Relaxed crystal structures

RbNbN2 (Pbca), relaxed in r2SCAN:
{"group": "Pbca", "cell": {"a": 6.015, "b": 12.116, "c": 17.034}, "sites": [["Rb", "8c", 0.208, 0.2428, 0.1859], ["Rb", "8c", 0.2521, -0.0033, 0.0614], ["Nb", "8c", 0.2219, 0.2387, 0.4368], ["Nb", "8c", 0.2527, 0.5059, 0.8115], ["N", "8c", 0.0513, 0.5154, 0.2228], ["N", "8c", 0.0695, 0.7169, 0.0176], ["N", "8c", 0.1783, 0.6004, 0.3928], ["N", "8c", 0.2072, 0.1532, 0.8531]]}

NaTaN2 (P2/c), no spin, relaxed in r2SCAN:
{"group": "P2/c", "cell": {"a": 5.915, "b": 3.127, "c": 5.421, "beta": 107.67}, "sites": [["Na", "2e", 0, 0.2405, 0.25], ["Ta", "2f", 0.5, 0.723, 0.25], ["N", "4g", 0.3066, 0.2595, 0.0181]]}

SmNbN2 (Pnma), relaxed in r2SCAN:
{"group": "Pnma", "cell": {"a": 5.74, "b": 3.332, "c": 11.011}, "sites": [["Sm", "4c", 0.0881, 0.25, 0.1379], ["Nb", "4c", 0.4166, 0.25, 0.8899], ["N", "4c", 0.1618, 0.25, 0.7546], ["N", "4c", 0.2332, 0.25, 0.4899]]}

TbNb2N4 (Cmcm), relaxed in r2SCAN:
{"group": "Cmcm", "cell": {"a": 3.128, "b": 10.206, "c": 10.323}, "sites": [["Tb", "4c", 0, 0.1157, 0.25], ["Nb", "8f", 0, 0.3707, 0.0674], ["N", "4a", 0, 0, 0], ["N", "4c", 0, 0.4419, 0.25], ["N", "8f", 0, 0.2684, 0.6124]]}
